Relaxed point defects in Nb4AlC2 (Cmcm)

Each is one defect in a periodic cell, named by the atoms that it adds and removes. Nearby atoms may have rearranged, and its site needn't be the most stable one. Unless it was free, the lattice is the bulk crystal's, which may come from another functional.

One interstitial H atom (Al10C20HNb40), relaxed in r2SCAN with the lattice free:
71
Lattice="8.2078 -5.3058 0 8.2078 5.3058 0 0 0 11.2983" pbc="T T T"
C 4.902 -1.457 0.665
C 8.188 -1.455 0.665
C 11.471 -1.45 0.664
C 6.541 3.856 0.664
C 9.824 3.851 0.665
Nb 6.546 -2.804 1.186
Nb 9.836 -2.8 1.183
Nb 4.902 2.483 1.167
Nb 8.176 2.506 1.183
Nb 11.466 2.502 1.186
Al 8.209 -4.158 2.802
H 13.11 -1.799 2.802
Nb 1.61 -0.919 2.802
Nb 4.902 -0.918 2.802
Nb 8.195 -0.919 2.802
Nb 11.441 -0.876 2.802
Nb 14.779 -0.876 2.802
Al 3.251 1.102 2.802
Al 6.554 1.102 2.802
Al 9.804 1.148 2.802
Al 13.11 1.135 2.802
Nb 6.546 -2.804 4.419
Nb 9.836 -2.8 4.422
Nb 4.902 2.483 4.437
Nb 8.176 2.506 4.422
Nb 11.466 2.502 4.419
C 4.902 -1.457 4.94
C 8.188 -1.455 4.94
C 11.471 -1.45 4.941
C 6.541 3.856 4.941
C 9.824 3.851 4.94
Nb 3.259 -0.01 5.624
Nb 6.545 -0.01 5.624
Nb 9.827 -0.004 5.624
Nb 13.11 -0.002 5.648
Nb 16.393 -0.004 5.624
C 6.546 -3.863 6.318
C 9.828 -3.867 6.317
C 4.902 1.431 6.332
C 8.185 1.438 6.317
C 11.466 1.443 6.318
Nb 4.902 -2.515 6.84
Nb 8.188 -2.52 6.837
Nb 11.469 -2.521 6.841
Nb 6.543 2.785 6.841
Nb 9.824 2.786 6.837
Al 3.254 -1.14 8.452
Al 6.55 -1.14 8.452
Al 9.827 -1.136 8.452
Al 13.11 -1.131 8.452
Nb 1.619 0.897 8.452
Nb 4.902 0.883 8.452
Nb 8.186 0.897 8.452
Nb 11.467 0.899 8.452
Nb 14.753 0.899 8.452
Al 8.185 4.17 8.452
Nb 4.902 -2.515 10.063
Nb 8.188 -2.52 10.066
Nb 11.469 -2.521 10.062
Nb 6.543 2.785 10.062
Nb 9.824 2.786 10.066
C 6.546 -3.863 10.586
C 9.828 -3.867 10.587
C 4.902 1.431 10.571
C 8.185 1.438 10.587
C 11.466 1.443 10.586
Nb 3.259 -0.01 11.279
Nb 6.545 -0.01 11.279
Nb 9.827 -0.004 11.279
Nb 13.11 -0.002 11.255
Nb 16.393 -0.004 11.279
